Relaxed structures: Fm-3m Al(111) on I4/mmm Ba2ZnN2(110)

16 cells of Al(111) on 3 of Ba2ZnN2(110), with [10-1] along [1-10]; the film is strained by +4.2% and −0.6% in the plane and −1.1% along its normal. The learned potential PET-MAD placed the film on the substrate, for up to three pairs of terminations. DFT then relaxed up to 6 Å on each side of the interface, with the rest of the substrate held and the rest of the film rigid, and the same atoms of each slab alone.

The interface (Al96Ba48N48Zn24), relaxed in r2SCAN+rVV10:
216
Lattice="5.863 0 0 -2.9315 19.3712 0 0 0 48" pbc="T T F"
Ba 0 2.092 6.555
Ba 2.933 4.366 6.555
Zn -0.01 6.453 6.582
Ba 2.932 8.55 6.555
Ba 0.001 10.823 6.555
Zn 2.921 12.91 6.582
Ba 0 15.007 6.555
Ba 2.933 17.28 6.555
Zn -0.01 19.367 6.582
N 2.927 1.811 6.694
N -0.024 4.637 6.698
N -0.005 8.268 6.694
N 2.908 11.095 6.698
N 2.927 14.725 6.694
N -0.024 17.552 6.698
Zn 5.858 0 9.378
N -0.006 1.819 9.371
N 2.921 4.638 9.372
Zn 2.926 6.457 9.378
N 2.925 8.277 9.371
N -0.011 11.095 9.372
Zn -0.005 12.914 9.378
N -0.006 14.734 9.371
N 2.921 17.552 9.372
Ba 2.93 2.002 9.467
Ba -0.003 4.459 9.469
Ba -0.002 8.46 9.467
Ba 2.929 10.916 9.469
Ba 2.93 14.917 9.467
Ba -0.003 17.373 9.469
Zn 2.931 0 12.385
N 2.931 1.824 12.385
Ba 0 2.006 12.385
Ba 2.932 4.451 12.385
N 0 4.633 12.385
Zn 0 6.457 12.385
N 0 8.281 12.385
Ba 2.931 8.463 12.385
Ba 0 10.908 12.385
N 2.931 11.09 12.385
Zn 2.931 12.914 12.385
N 2.931 14.738 12.385
Ba 0 14.92 12.385
Ba 2.931 17.365 12.385
N 0 17.547 12.385
Zn 0 0 15.317
N 0 1.824 15.317
Ba 2.931 2.006 15.317
Ba 0 4.451 15.317
N 2.931 4.633 15.317
Zn 2.932 6.457 15.317
N 2.931 8.281 15.317
Ba 0 8.463 15.317
Ba 2.932 10.908 15.317
N 0 11.09 15.317
Zn 0 12.914 15.317
N 0 14.738 15.317
Ba 2.932 14.92 15.317
Ba 0 17.365 15.317
N 2.931 17.547 15.317
Zn 2.931 0 18.248
N 2.931 1.824 18.248
Ba 0 2.006 18.248
Ba 2.932 4.451 18.248
N 0 4.633 18.248
Zn 0 6.457 18.248
N 0 8.281 18.248
Ba 2.931 8.463 18.248
Ba 0 10.908 18.248
N 2.931 11.09 18.248
Zn 2.931 12.914 18.248
N 2.931 14.738 18.248
Ba 0 14.92 18.248
Ba 2.931 17.365 18.248
N 0 17.547 18.248
Zn 0 0 21.18
N 0 1.824 21.18
Ba 2.931 2.006 21.18
Ba 0 4.451 21.18
N 2.931 4.633 21.18
Zn 2.932 6.457 21.18
N 2.931 8.281 21.18
Ba 0 8.463 21.18
Ba 2.932 10.908 21.18
N 0 11.09 21.18
Zn 0 12.914 21.18
N 0 14.738 21.18
Ba 2.932 14.92 21.18
Ba 0 17.365 21.18
N 2.931 17.547 21.18
Ba 2.959 4.475 24.049
Ba 2.904 8.467 24.023
Ba 2.933 17.364 24.03
N 2.957 1.817 24.141
Ba 0.025 1.985 24.051
N 0.03 4.641 24.144
Zn -0.003 6.469 24.11
N -0.045 8.307 24.102
Ba -0.003 10.95 24.119
Zn 2.941 12.921 24.127
Ba 0.015 14.877 24.13
N -0.01 17.52 24.116
Zn 0.009 19.36 24.116
N 2.931 11.098 24.151
N 2.948 14.743 24.174
Zn 2.893 6.521 26.729
Zn 2.936 19.323 26.728
Ba -0.092 8.358 26.876
Ba -0.003 17.471 26.891
N 0.057 1.78 26.979
Ba 2.983 2.026 26.969
Ba 0.063 4.443 26.982
N 3.021 4.701 26.992
N 2.749 8.338 27.028
Ba 2.922 11 26.969
Ba 2.97 14.84 27.008
N 2.858 17.51 27.085
N 0.024 11.004 27.193
N 0.074 14.809 27.212
Zn 0.033 12.905 27.378
Al 0.072 1.433 28.858
Al 3.022 5.029 28.873
Al 2.71 8.055 28.917
Al 2.898 17.872 28.963
Al 0.082 10.786 29.092
Al 0.118 15.008 29.111
Al 3.594 0.606 30.106
Al 0.705 5.938 30.086
Al -1.35 12.915 30.104
Al 1.662 12.892 30.079
Al 1.739 3.081 30.191
Al 4.697 3.407 30.205
Al -0.758 8.313 30.193
Al 3.116 10.439 30.224
Al -0.551 17.461 30.206
Al 3.241 15.434 30.28
Al 4.858 6.428 32.331
Al -2.519 18.473 32.26
Al 1.882 1.521 32.412
Al 4.867 1.569 32.386
Al 0.439 4.043 32.383
Al 3.328 4.011 32.433
Al 1.971 6.44 32.415
Al 3.386 8.818 32.389
Al -1.046 11.239 32.373
Al 1.814 11.292 32.435
Al 0.354 13.705 32.357
Al 3.284 13.678 32.421
Al 1.8 16.122 32.437
Al 0.477 18.551 32.435
Al 0.517 8.854 32.452
Al -1.042 16.094 32.464
Al 0.423 2.351 34.704
Al 3.354 2.351 34.704
Al 1.888 4.772 34.704
Al 4.82 4.772 34.704
Al 0.423 7.194 34.704
Al 3.354 7.194 34.704
Al -1.043 9.615 34.704
Al 1.888 9.615 34.704
Al 0.423 12.036 34.704
Al 3.354 12.036 34.704
Al -1.043 14.458 34.704
Al 1.888 14.458 34.704
Al -2.509 16.879 34.704
Al 0.423 16.879 34.704
Al -1.043 19.301 34.704
Al 1.888 19.301 34.704
Al 0.423 0.737 36.974
Al 3.354 0.737 36.974
Al 1.888 3.158 36.974
Al 4.82 3.158 36.974
Al 0.423 5.579 36.974
Al 3.354 5.579 36.974
Al -1.043 8.001 36.974
Al 1.888 8.001 36.974
Al 0.423 10.422 36.974
Al 3.354 10.422 36.974
Al -1.043 12.844 36.974
Al 1.888 12.844 36.974
Al 0.423 15.265 36.974
Al 3.354 15.265 36.974
Al -1.043 17.686 36.974
Al 1.888 17.686 36.974
Al 1.891 1.515 39.238
Al 4.822 1.515 39.238
Al 0.425 3.936 39.238
Al 3.356 3.936 39.238
Al 1.891 6.357 39.238
Al 4.822 6.357 39.238
Al 0.425 8.779 39.238
Al 3.356 8.779 39.238
Al -1.041 11.2 39.238
Al 1.891 11.2 39.238
Al 0.425 13.622 39.238
Al 3.356 13.622 39.238
Al -1.041 16.043 39.238
Al 1.891 16.043 39.238
Al -2.507 18.464 39.238
Al 0.425 18.464 39.238
Al 0.424 2.31 41.532
Al 3.355 2.31 41.532
Al 1.889 4.731 41.532
Al 4.821 4.731 41.532
Al 0.424 7.152 41.532
Al 3.355 7.152 41.532
Al -1.042 9.574 41.532
Al 1.889 9.574 41.532
Al 0.424 11.995 41.532
Al 3.355 11.995 41.532
Al -1.042 14.417 41.532
Al 1.889 14.417 41.532
Al -2.508 16.838 41.532
Al 0.424 16.838 41.532
Al -1.042 19.259 41.532
Al 1.889 19.259 41.532

The strained slab of Fm-3m Al(111) alone (Al96), relaxed in r2SCAN+rVV10:
96
Lattice="5.863 0 0 -2.9315 19.3712 0 0 0 25.6" pbc="T T F"
Al 0.425 0.796 7.107
Al 3.356 0.796 7.107
Al 1.89 3.217 7.107
Al 4.822 3.217 7.107
Al 0.425 5.639 7.107
Al 3.356 5.639 7.107
Al -1.041 8.06 7.107
Al 1.89 8.06 7.107
Al 0.425 10.482 7.107
Al 3.356 10.482 7.107
Al -1.041 12.903 7.107
Al 1.89 12.903 7.107
Al 0.425 15.324 7.107
Al 3.356 15.324 7.107
Al -1.041 17.746 7.107
Al 1.89 17.746 7.107
Al 1.893 1.595 9.401
Al 4.825 1.595 9.401
Al 0.427 4.016 9.401
Al 3.359 4.016 9.401
Al 1.893 6.438 9.401
Al 4.825 6.438 9.401
Al 0.427 8.859 9.401
Al 3.359 8.859 9.401
Al -1.038 11.28 9.401
Al 1.893 11.28 9.401
Al 0.427 13.702 9.401
Al 3.359 13.702 9.401
Al -1.038 16.123 9.401
Al 1.893 16.123 9.401
Al -2.504 18.544 9.401
Al 0.427 18.544 9.401
Al 0.426 2.376 11.664
Al 3.358 2.376 11.664
Al 1.892 4.797 11.664
Al 4.824 4.797 11.664
Al 0.426 7.218 11.664
Al 3.358 7.218 11.664
Al -1.04 9.64 11.664
Al 1.892 9.64 11.664
Al 0.426 12.061 11.664
Al 3.358 12.061 11.664
Al -1.04 14.482 11.664
Al 1.892 14.482 11.664
Al -2.505 16.904 11.664
Al 0.426 16.904 11.664
Al -1.04 19.325 11.664
Al 1.892 19.325 11.664
Al 0.426 0.761 13.934
Al 3.358 0.761 13.934
Al 1.892 3.183 13.934
Al 4.824 3.183 13.934
Al 0.426 5.604 13.934
Al 3.358 5.604 13.934
Al -1.04 8.025 13.934
Al 1.892 8.025 13.934
Al 0.426 10.447 13.934
Al 3.358 10.447 13.934
Al -1.04 12.868 13.934
Al 1.892 12.868 13.934
Al 0.426 15.29 13.934
Al 3.358 15.29 13.934
Al -1.04 17.711 13.934
Al 1.892 17.711 13.934
Al 1.894 1.539 16.198
Al 4.826 1.539 16.198
Al 0.429 3.961 16.198
Al 3.36 3.961 16.198
Al 1.894 6.382 16.198
Al 4.826 6.382 16.198
Al 0.428 8.803 16.198
Al 3.36 8.803 16.198
Al -1.037 11.225 16.198
Al 1.894 11.225 16.198
Al 0.428 13.646 16.198
Al 3.36 13.646 16.198
Al -1.037 16.068 16.198
Al 1.894 16.068 16.198
Al -2.503 18.489 16.198
Al 0.429 18.489 16.198
Al 0.427 2.334 18.493
Al 3.359 2.334 18.493
Al 1.893 4.756 18.493
Al 4.824 4.756 18.493
Al 0.427 7.177 18.493
Al 3.359 7.177 18.493
Al -1.039 9.599 18.493
Al 1.893 9.599 18.493
Al 0.427 12.02 18.493
Al 3.359 12.02 18.493
Al -1.039 14.441 18.493
Al 1.893 14.441 18.493
Al -2.504 16.863 18.493
Al 0.427 16.863 18.493
Al -1.039 19.284 18.493
Al 1.893 19.284 18.493
